Relaxed structures: P63/mmc Nb2GaC(0001) on Fm-3m TaC(100)

8 cells of Nb2GaC(0001) on 7 of TaC(100), with [11-20] along [011]; the film is strained by +1.8% and +0.8% in the plane and −1.2% along its normal. The learned potential PET-MAD placed the film on the substrate, for up to three pairs of terminations. DFT then relaxed up to 6 Å on each side of the interface, with the rest of the substrate held and the rest of the film rigid, and the same atoms of each slab alone.

The interface (58 C, 16 Ga, 32 Nb and 42 Ta atoms), relaxed in r2SCAN+rVV10:
148
Lattice="3.1504 0 0 0 22.0527 0 0 0 38.4" pbc="T T F"
C 0.004 0.003 6.849
C 0.004 3.153 6.849
C 0.004 6.303 6.849
C 0.004 9.454 6.849
C 0.004 12.604 6.849
C 0.004 15.755 6.849
C 0.004 18.905 6.849
Ta 1.579 1.579 7.071
Ta 1.579 4.73 7.071
Ta 1.579 7.88 7.071
Ta 1.579 11.03 7.071
Ta 1.579 14.181 7.071
Ta 1.579 17.331 7.071
Ta 1.579 20.482 7.071
C 1.576 1.576 9.129
C 1.576 4.726 9.129
C 1.576 7.876 9.129
C 1.576 11.027 9.129
C 1.576 14.177 9.129
C 1.576 17.328 9.129
C 1.576 20.478 9.129
Ta 0 0 9.208
Ta 0 3.15 9.208
Ta 0 6.301 9.208
Ta 0 9.451 9.208
Ta 0 12.601 9.208
Ta 0 15.752 9.208
Ta 0 18.902 9.208
C 0 0 11.38
Ta 1.575 1.575 11.38
C 0 3.15 11.38
Ta 1.575 4.726 11.38
C 0 6.301 11.38
Ta 1.575 7.876 11.38
C 0 9.451 11.38
Ta 1.575 11.026 11.38
C 0 12.602 11.38
Ta 1.575 14.177 11.38
C 0 15.752 11.38
Ta 1.575 17.327 11.38
C 0 18.902 11.38
Ta 1.575 20.477 11.38
Ta 0 3.146 13.637
C 1.575 4.724 13.579
Ta 0 6.3 13.598
C 1.575 7.88 13.592
Ta 0 9.462 13.591
C 1.575 11.027 13.567
Ta 0 12.594 13.596
C 1.575 14.175 13.591
Ta 3.15 15.755 13.597
C 1.575 17.326 13.582
Ta 0 18.906 13.639
C 1.575 20.487 13.649
Ta 3.15 -0.001 13.687
C 1.575 1.568 13.653
C 0 3.172 15.817
Ta 1.575 4.774 15.789
C 0 6.332 15.762
Ta 1.575 7.903 15.799
C 0 9.464 15.774
Ta 1.575 11.02 15.774
C 0 12.587 15.764
Ta 1.575 14.152 15.809
C 0 15.723 15.773
Ta 1.575 17.282 15.795
C 0 18.884 15.811
Ta 1.575 1.566 15.893
Ta 1.575 20.487 15.897
C 0 22.05 15.904
Ta 0 3.338 17.922
Ta 0 6.39 17.869
Ta 0 9.499 17.893
Ta 0 12.547 17.865
Ta 0 15.669 17.897
Ta 0 18.734 17.912
C 1.575 4.855 18.063
C 1.575 11.024 18.054
C 1.575 17.204 18.067
Ta 0 22.045 18.082
C 1.575 14.091 18.372
C 1.575 7.931 18.456
C 1.575 20.386 18.596
C 1.575 1.678 18.726
Nb 1.575 5.322 20.289
Nb 1.575 11.036 20.279
Nb 0 13.927 20.338
Nb 1.575 16.782 20.294
Nb 0 8.141 20.354
Nb 3.15 2.48 20.466
Nb 3.15 19.56 20.483
Nb 1.575 22.046 20.505
C 0 6.303 21.548
C 1.575 9.174 21.505
C 0 11.951 21.525
C 1.575 14.837 21.518
C 1.575 3.582 21.582
C 0 17.574 21.586
C 0 0.864 21.783
C 1.575 20.252 21.774
Nb 1.575 7.281 22.731
Nb 0 10.087 22.716
Nb 1.575 12.888 22.709
Nb 0 15.689 22.734
Nb 0 4.538 22.774
Nb 1.575 18.4 22.834
Nb 1.575 1.842 22.908
Nb 0 21.144 22.929
Ga 1.575 0.005 24.948
Ga 0 2.762 24.948
Ga 1.575 5.519 24.948
Ga 0 8.275 24.948
Ga 1.575 11.032 24.948
Ga 0 13.788 24.948
Ga 1.575 16.545 24.948
Ga 0 19.302 24.948
Nb 1.575 1.837 27.089
Nb 0 4.593 27.089
Nb 1.575 7.35 27.089
Nb 0 10.106 27.089
Nb 1.575 12.863 27.089
Nb 0 15.62 27.089
Nb 1.575 18.376 27.089
Nb 0 21.133 27.089
C 3.149 0.915 28.293
C 1.574 3.672 28.293
C 3.149 6.429 28.293
C 1.574 9.185 28.293
C 3.149 11.942 28.293
C 1.574 14.698 28.293
C 3.149 17.455 28.293
C 1.574 20.212 28.293
Nb 0.002 2.752 29.501
Nb 1.577 5.509 29.501
Nb 0.002 8.265 29.501
Nb 1.577 11.022 29.501
Nb 0.002 13.779 29.501
Nb 1.577 16.535 29.501
Nb 0.002 19.292 29.501
Nb 1.577 22.049 29.501
Ga 1.578 1.83 31.584
Ga 0.003 4.586 31.584
Ga 1.578 7.343 31.584
Ga 0.003 10.1 31.584
Ga 1.578 12.856 31.584
Ga 0.003 15.613 31.584
Ga 1.578 18.369 31.584
Ga 0.003 21.126 31.584

The strained slab of P63/mmc Nb2GaC(0001) alone (16 C, 16 Ga and 32 Nb atoms), relaxed in r2SCAN+rVV10:
64
Lattice="3.1504 0 0 0 22.0527 0 0 0 25.6" pbc="T T F"
Nb 3.147 2.748 7.221
Nb 1.572 5.505 7.221
Nb 3.147 8.262 7.221
Nb 1.572 11.018 7.221
Nb 3.147 13.775 7.221
Nb 1.572 16.531 7.221
Nb 3.147 19.288 7.221
Nb 1.572 22.045 7.221
C 3.147 0.911 8.337
C 1.572 3.667 8.337
C 3.147 6.424 8.337
C 1.572 9.18 8.337
C 3.147 11.937 8.337
C 1.572 14.694 8.337
C 3.147 17.45 8.337
C 1.572 20.207 8.337
Nb 1.572 1.829 9.565
Nb 3.147 4.586 9.565
Nb 1.572 7.343 9.565
Nb 3.147 10.099 9.565
Nb 1.572 12.856 9.565
Nb 3.147 15.612 9.565
Nb 1.572 18.369 9.565
Nb 3.147 21.125 9.565
Ga 1.571 0 11.723
Ga 3.147 2.757 11.723
Ga 1.571 5.514 11.723
Ga 3.147 8.27 11.723
Ga 1.571 11.027 11.723
Ga 3.147 13.783 11.723
Ga 1.571 16.54 11.723
Ga 3.147 19.297 11.723
Nb 1.572 1.831 13.864
Nb 3.147 4.588 13.864
Nb 1.572 7.345 13.864
Nb 3.147 10.101 13.864
Nb 1.572 12.858 13.864
Nb 3.147 15.614 13.864
Nb 1.572 18.371 13.864
Nb 3.147 21.128 13.864
C 3.146 0.91 15.069
C 1.571 3.667 15.069
C 3.146 6.423 15.069
C 1.571 9.18 15.069
C 3.146 11.937 15.069
C 1.571 14.693 15.069
C 3.146 17.45 15.069
C 1.571 20.206 15.069
Nb 3.148 2.747 16.276
Nb 1.573 5.504 16.276
Nb 3.148 8.26 16.276
Nb 1.573 11.017 16.276
Nb 3.148 13.774 16.276
Nb 1.573 16.53 16.276
Nb 3.148 19.287 16.276
Nb 1.573 22.043 16.276
Ga 1.574 1.825 18.36
Ga 3.149 4.581 18.36
Ga 1.574 7.338 18.36
Ga 3.149 10.094 18.36
Ga 1.574 12.851 18.36
Ga 3.149 15.608 18.36
Ga 1.574 18.364 18.36
Ga 3.149 21.121 18.36
